Relaxed surfaces of NbMn2 (P63/mmc)

Miller indices refer to the conventional cell with roughly a = 4.9 Å, c = 8.0 Å. A slab's termination, or an adsorbate's site, needn't be the most stable one. Unless it was free, the lattice is the bulk crystal's, which may come from another functional.

A (10-10) slab (32 Mn and 16 Nb atoms), relaxed in r2SCAN:
48
Lattice="5.0903 0 0 0 8.0464 0 0 0 30.6476" pbc="T T F"
Mn 0 6.035 7.265
Nb 2.545 4.648 7.71
Nb 2.545 7.422 7.71
Mn 1.309 2.012 8.003
Mn 3.781 2.012 8.003
Mn 0 4.031 8.878
Mn 0 8.038 8.878
Mn 1.271 6.035 9.683
Mn 3.82 6.035 9.683
Nb 2.545 0.549 10.221
Nb 2.545 3.474 10.221
Mn 0 2.012 10.314
Mn 2.545 6.035 11.697
Nb 0 4.574 11.831
Nb 0 7.496 11.831
Mn 1.261 2.012 12.38
Mn 3.829 2.012 12.38
Mn 2.545 4.025 13.172
Mn 2.545 8.044 13.172
Mn 1.261 6.035 13.963
Mn 3.83 6.035 13.963
Nb 0 0.555 14.517
Nb 0 3.468 14.517
Mn 2.545 2.012 14.65
Mn 0 6.035 15.998
Nb 2.545 4.578 16.131
Nb 2.545 7.492 16.131
Mn 1.284 2.012 16.685
Mn 3.806 2.012 16.685
Mn 0 0.002 17.476
Mn 0 4.021 17.476
Mn 1.284 6.035 18.268
Mn 3.806 6.035 18.268
Nb 2.545 0.551 18.817
Nb 2.545 3.472 18.817
Mn 0 2.012 18.951
Mn 2.545 6.035 20.334
Nb 0 4.572 20.427
Nb 0 7.497 20.427
Mn 1.275 2.012 20.964
Mn 3.816 2.012 20.964
Mn 2.545 0.008 21.769
Mn 2.545 4.015 21.769
Mn 1.236 6.035 22.645
Mn 3.854 6.035 22.645
Nb 0 0.624 22.937
Nb 0 3.399 22.937
Mn 2.545 2.012 23.383

A (0001) slab (32 Mn and 16 Nb atoms), relaxed in r2SCAN with the first 16 atoms held:
48
Lattice="5.0903 0 0 0 8.5993 0 0 0 29.4166" pbc="T T F"
Nb 0 2.949 12.869
Nb 2.545 7.248 12.869
Mn 0 0 13.425
Mn 2.545 4.3 13.425
Nb 2.545 1.351 13.98
Nb 0 5.651 13.98
Mn 0 1.484 15.436
Mn 1.261 3.521 15.436
Mn 3.83 3.521 15.436
Mn 2.545 5.784 15.436
Mn 1.284 7.82 15.436
Mn 3.806 7.82 15.436
Nb 2.545 1.351 16.893
Nb 0 5.651 16.893
Mn 0 0 17.448
Mn 2.545 4.3 17.448
Mn 0 1.422 7.406
Mn 1.291 3.525 7.401
Mn 3.799 3.525 7.401
Mn 2.545 5.722 7.406
Mn 1.254 7.824 7.401
Mn 3.836 7.824 7.401
Nb 2.545 1.332 8.797
Nb 0 5.632 8.797
Mn 0 0 9.441
Mn 2.545 4.3 9.441
Nb 0 2.966 9.947
Nb 2.545 7.265 9.947
Mn 1.286 0.789 11.407
Mn 3.804 0.789 11.407
Mn 2.545 2.817 11.411
Mn 1.259 5.088 11.407
Mn 3.831 5.088 11.407
Mn 0 7.117 11.411
Nb 0 2.944 18.01
Nb 2.545 7.243 18.01
Mn 1.289 0.828 19.389
Mn 3.801 0.828 19.389
Mn 1.256 5.128 19.389
Mn 3.834 5.128 19.389
Mn 2.545 2.857 19.576
Mn 0 7.157 19.576
Nb 0 3.117 20.874
Nb 2.545 7.417 20.874
Mn 0 0.301 21.581
Mn 2.545 4.6 21.581
Nb 2.545 1.552 21.811
Nb 0 5.852 21.811

A (10-11) slab (48 Mn and 24 Nb atoms), relaxed in r2SCAN with the first 24 atoms held:
72
Lattice="9.5213 0 0 2.7213 9.6153 0 0 0 25.6255" pbc="T T F"
Mn 7.826 0.266 11.237
Mn 9.187 5.074 11.237
Nb 2.509 4.425 11.256
Nb 3.869 9.233 11.256
Mn 5.439 0.959 11.595
Mn 6.8 5.766 11.595
Nb 9.731 2.3 11.934
Nb 11.091 7.107 11.934
Mn 3.053 1.651 11.952
Mn 4.413 6.458 11.952
Nb 4.97 3.729 12.648
Nb 6.331 8.536 12.648
Mn 7.139 1.805 13.221
Mn 7.813 4.103 13.179
Mn 8.5 6.613 13.221
Mn 9.174 8.91 13.179
Mn 10.2 4.804 13.518
Mn 11.561 9.612 13.518
Mn 2.379 2.995 13.816
Mn 3.739 7.803 13.816
Mn 1.705 0.698 13.858
Mn 3.065 5.505 13.858
Nb 4.548 1.072 14.388
Nb 5.909 5.879 14.388
Mn 1.242 2.137 7.286
Mn 2.603 6.945 7.286
Nb 3.915 1.592 7.624
Nb 5.276 6.4 7.624
Mn 8.139 2.876 7.738
Mn 9.499 7.684 7.738
Mn 5.761 3.603 7.976
Mn 7.122 8.411 7.976
Nb 2.993 4.211 8.196
Nb 4.354 9.018 8.196
Nb 6.257 0.843 8.882
Nb 7.618 5.65 8.882
Mn 9.182 1.203 9.279
Mn 9.888 3.712 9.341
Mn 10.543 6.011 9.279
Mn 11.249 8.519 9.341
Mn 2.037 1.918 9.721
Mn 3.398 6.726 9.721
Mn 3.739 0.111 10.001
Mn 4.438 2.636 10.036
Mn 5.1 4.919 10.001
Mn 5.799 7.444 10.036
Nb 7.24 3 10.542
Nb 8.601 7.808 10.542
Nb 9.324 2.507 15.071
Mn 6.451 3.151 15.11
Nb 10.685 7.315 15.071
Mn 7.812 7.958 15.11
Mn 4.087 3.809 15.364
Mn 5.447 8.617 15.364
Nb 7.032 0.371 15.791
Mn 1.712 4.535 15.808
Nb 8.393 5.178 15.791
Mn 3.073 9.343 15.808
Nb 2.231 1.788 16.442
Nb 3.592 6.595 16.442
Mn 5.013 2.186 17.075
Mn 5.652 4.725 17.08
Mn 6.373 6.993 17.075
Mn 7.012 9.532 17.08
Mn 7.481 2.891 17.338
Mn 8.842 7.698 17.338
Mn 9.18 1.096 17.66
Mn 10.54 5.904 17.66
Mn 9.927 3.531 17.782
Mn 11.288 8.339 17.782
Nb 3.145 3.988 17.953
Nb 4.505 8.795 17.953

A (11-20) slab (48 Mn and 24 Nb atoms), relaxed in r2SCAN:
72
Lattice="8.0464 0 0 0 8.5993 0 0 0 30.027" pbc="T T F"
Mn 2.012 3.796 7.21
Mn 6.035 4.804 7.21
Mn 0 0 8.624
Mn 4.023 0 8.624
Mn 2.012 1.559 8.611
Mn 6.035 7.041 8.611
Nb 4.547 3.014 8.82
Nb 7.523 3.014 8.82
Nb 0.523 5.585 8.82
Nb 3.5 5.585 8.82
Mn 6.035 0.797 9.86
Mn 2.012 3.529 9.899
Mn 6.035 5.07 9.899
Mn 2.012 7.802 9.86
Nb 0.55 1.374 11.196
Nb 3.474 1.374 11.196
Mn 6.035 2.829 11.242
Mn 2.012 5.77 11.242
Nb 4.573 7.225 11.196
Nb 7.497 7.225 11.196
Mn 0 4.3 11.254
Mn 4.023 4.3 11.254
Mn 6.035 0.775 12.425
Mn 2.012 7.825 12.425
Mn 2.012 3.511 12.488
Mn 6.035 5.089 12.488
Mn 0 0 13.726
Mn 4.023 0 13.726
Mn 2.012 1.479 13.73
Nb 4.578 2.947 13.75
Nb 7.491 2.947 13.75
Nb 0.555 5.653 13.75
Nb 3.468 5.653 13.75
Mn 6.035 7.12 13.73
Mn 6.035 0.777 15.015
Mn 2.012 3.522 15.012
Mn 6.035 5.077 15.012
Mn 2.012 7.822 15.015
Nb 0.555 1.353 16.277
Nb 3.468 1.353 16.277
Mn 6.035 2.821 16.297
Mn 0 4.3 16.301
Mn 4.023 4.3 16.301
Mn 2.012 5.779 16.297
Nb 4.578 7.246 16.277
Nb 7.491 7.246 16.277
Mn 6.035 0.789 17.539
Mn 2.012 7.81 17.539
Mn 2.012 3.525 17.602
Mn 6.035 5.074 17.602
Mn 0 0 18.772
Mn 4.023 0 18.772
Mn 2.012 1.471 18.785
Nb 4.573 2.925 18.83
Nb 7.497 2.925 18.83
Nb 0.55 5.674 18.83
Nb 3.474 5.674 18.83
Mn 6.035 7.129 18.785
Mn 6.035 0.771 20.128
Mn 2.012 7.829 20.128
Mn 2.012 3.503 20.167
Mn 6.035 5.097 20.167
Nb 0.523 1.285 21.206
Nb 3.5 1.285 21.206
Nb 4.546 7.314 21.206
Nb 7.523 7.314 21.206
Mn 6.035 2.741 21.416
Mn 0 4.3 21.403
Mn 4.023 4.3 21.403
Mn 2.012 5.858 21.416
Mn 6.035 0.503 22.817
Mn 2.012 8.096 22.817

A (10-12) slab (32 Mn and 16 Nb atoms), relaxed in r2SCAN:
48
Lattice="5.0903 0 0 0 11.7768 0 0 0 26.2502" pbc="T T F"
Mn 1.284 0.447 7.68
Mn 3.807 0.447 7.68
Nb 0 2.93 7.744
Mn 0 5.889 8.075
Nb 2.545 9.532 8.481
Mn 0 8.221 8.733
Mn 2.545 2.243 8.843
Mn 0 10.719 9.147
Nb 2.545 6.846 9.319
Mn 1.278 4.331 9.561
Mn 3.813 4.331 9.561
Nb 0 1.703 10.079
Nb 2.545 11.565 10.324
Mn 1.28 9.05 10.763
Mn 3.81 9.05 10.763
Nb 0 6.447 11.11
Mn 2.545 2.693 11.219
Mn 2.545 5.099 11.668
Mn 0 10.98 11.68
Nb 0 3.761 12.139
Mn 2.545 7.554 12.099
Mn 1.289 1.17 12.599
Mn 3.801 1.17 12.599
Nb 2.545 10.393 12.98
Nb 0 8.458 13.271
Mn 1.256 5.905 13.651
Mn 3.834 5.905 13.651
Nb 2.545 3.314 14.111
Mn 0 11.298 14.152
Mn 0 1.976 14.582
Mn 2.545 7.871 14.571
Mn 0 4.382 15.031
Nb 2.545 0.628 15.14
Mn 1.265 9.801 15.487
Mn 3.825 9.801 15.487
Nb 0 7.286 15.927
Nb 2.545 5.371 16.172
Mn 1.267 2.743 16.689
Mn 3.823 2.743 16.689
Nb 0 0.229 16.931
Mn 2.545 8.132 17.104
Mn 0 4.831 17.408
Mn 2.545 10.631 17.517
Nb 0 9.318 17.768
Mn 2.545 1.186 18.176
Nb 2.545 4.143 18.506
Mn 1.262 6.627 18.57
Mn 3.829 6.627 18.57

A (11-22) slab (48 Mn and 24 Nb atoms), relaxed in r2SCAN with the first 24 atoms held:
72
Lattice="8.5993 0 0 0 9.5213 0 0 0 26.9067" pbc="T T F"
Nb 1.351 3.873 11.692
Nb 2.949 8.633 11.692
Mn 0.779 1.029 11.999
Mn 5.079 1.017 11.979
Mn 4.3 3.403 11.989
Mn 3.521 5.79 11.999
Mn 7.82 5.777 11.979
Mn 0 8.164 11.989
Nb 7.248 2.934 12.286
Nb 5.651 7.695 12.286
Mn 2.815 1.703 13.064
Mn 1.484 6.464 13.064
Nb 7.248 0.473 13.843
Nb 5.651 5.233 13.843
Mn 4.3 0.003 14.14
Mn 0.779 2.377 14.129
Mn 5.079 2.39 14.15
Mn 0 4.764 14.14
Mn 3.521 7.138 14.129
Mn 7.82 7.151 14.15
Nb 2.949 4.295 14.436
Nb 1.351 9.055 14.436
Mn 7.115 3.064 15.215
Mn 5.784 7.825 15.215
Mn 3.662 3.108 7.543
Mn 0.637 7.869 7.544
Nb 1.323 1.147 7.614
Mn 7.577 2.917 7.555
Nb 2.977 5.908 7.614
Mn 5.322 7.677 7.555
Mn 4.397 0.699 7.679
Mn 8.502 5.459 7.679
Nb 7.325 0.267 8.161
Nb 5.574 5.027 8.161
Mn 1.457 3.66 8.685
Mn 2.843 8.42 8.685
Nb 5.662 2.523 9.597
Nb 7.237 7.284 9.597
Mn 3.492 4.398 9.829
Mn 7.815 4.406 9.824
Mn 0.808 9.159 9.829
Mn 5.084 9.166 9.824
Mn 8.583 2.074 9.897
Mn 4.316 6.834 9.897
Nb 2.925 1.578 10.091
Nb 1.374 6.339 10.091
Mn 7.126 0.342 10.938
Mn 5.773 5.103 10.938
Nb 2.925 1.832 16.008
Nb 1.375 6.593 16.008
Mn 8.585 1.36 16.232
Mn 4.313 6.121 16.232
Mn 0.781 3.766 16.296
Mn 5.084 3.765 16.29
Mn 3.518 8.527 16.296
Mn 7.815 8.525 16.29
Nb 5.667 0.891 16.589
Nb 7.231 5.652 16.589
Mn 2.827 4.458 17.368
Mn 1.472 9.219 17.369
Nb 7.324 3.201 18.077
Nb 5.574 7.962 18.077
Mn 4.32 2.719 18.431
Mn 8.579 7.479 18.431
Mn 3.514 0.33 18.531
Mn 7.84 0.453 18.478
Nb 1.307 2.256 18.537
Mn 0.785 5.09 18.531
Mn 5.058 5.214 18.478
Nb 2.992 7.017 18.537
Mn 5.799 1.019 19.682
Mn 7.099 5.779 19.681

A (21-30) slab (64 Mn and 32 Nb atoms), relaxed in r2SCAN:
96
Lattice="8.0464 0 0 0 13.3263 0 0 0 27.497" pbc="T T F"
Mn 2.012 4.443 7.377
Mn 6.035 10.122 7.574
Mn 6.035 3.604 7.652
Nb 0.721 11.36 7.714
Nb 3.303 11.36 7.714
Mn 0.013 8.535 7.976
Mn 4.01 8.535 7.976
Mn 2.012 0.656 8.07
Mn 2.012 6.984 8.13
Mn 6.035 12.401 8.391
Nb 4.532 5.694 8.77
Nb 7.537 5.694 8.77
Mn 2.012 9.473 9.103
Nb 0.547 2.897 9.198
Nb 3.476 2.897 9.198
Mn 6.035 8.093 9.323
Mn 6.035 1.549 9.455
Mn 0.018 0.029 9.648
Mn 4.006 0.029 9.648
Mn 2.012 5.173 9.889
Mn 2.012 11.925 9.972
Mn 6.035 3.762 10.199
Nb 4.529 10.523 10.179
Nb 7.54 10.523 10.179
Nb 0.551 7.487 10.676
Nb 3.472 7.487 10.676
Mn 2.012 1.004 10.761
Mn 6.035 12.825 11.012
Mn 6.035 6.189 11.06
Mn 4.026 4.703 11.346
Mn 8.044 4.703 11.346
Mn 2.012 9.905 11.467
Mn 2.012 3.262 11.588
Mn 6.035 8.481 11.731
Nb 4.571 1.902 11.92
Nb 7.499 1.902 11.92
Nb 0.555 12.266 12.321
Nb 3.468 12.266 12.321
Mn 2.012 5.676 12.423
Mn 6.035 4.235 12.735
Mn 6.035 10.92 12.653
Mn 4.025 9.449 12.896
Mn 8.044 9.449 12.896
Mn 2.012 7.966 13.14
Mn 2.012 1.308 13.171
Mn 6.035 13.186 13.436
Nb 4.581 6.622 13.508
Nb 7.489 6.622 13.508
Nb 0.558 3.646 13.989
Nb 3.465 3.646 13.989
Mn 2.012 10.408 14.061
Mn 6.035 8.96 14.326
Mn 6.035 2.302 14.357
Mn 0.002 0.819 14.601
Mn 4.021 0.819 14.601
Mn 2.012 6.033 14.762
Mn 2.012 12.674 14.844
Mn 6.035 4.592 15.074
Nb 4.579 11.328 15.176
Nb 7.491 11.328 15.176
Nb 0.548 8.366 15.577
Nb 3.476 8.366 15.577
Mn 2.012 1.787 15.766
Mn 6.035 7.006 15.909
Mn 6.035 0.363 16.03
Mn 0.003 5.565 16.151
Mn 4.02 5.565 16.151
Mn 2.012 4.079 16.436
Mn 2.012 10.769 16.485
Mn 6.035 9.264 16.736
Nb 4.574 2.781 16.821
Nb 7.495 2.781 16.821
Mn 2.012 6.505 17.298
Nb 0.506 13.071 17.318
Nb 3.517 13.071 17.318
Mn 6.035 11.669 17.525
Mn 6.035 5.095 17.608
Mn 4.041 10.239 17.848
Mn 8.029 10.239 17.848
Mn 2.012 8.719 18.042
Mn 2.012 2.175 18.173
Nb 4.57 7.371 18.299
Nb 7.5 7.371 18.299
Mn 6.035 0.795 18.394
Nb 0.509 4.574 18.727
Nb 3.514 4.574 18.727
Mn 2.012 11.193 19.106
Mn 6.035 3.284 19.367
Mn 6.035 9.612 19.427
Mn 4.036 1.733 19.521
Mn 8.033 1.733 19.521
Mn 2.012 6.663 19.845
Nb 4.744 12.235 19.783
Nb 7.326 12.235 19.783
Mn 2.012 0.146 19.922
Mn 6.035 5.824 20.12
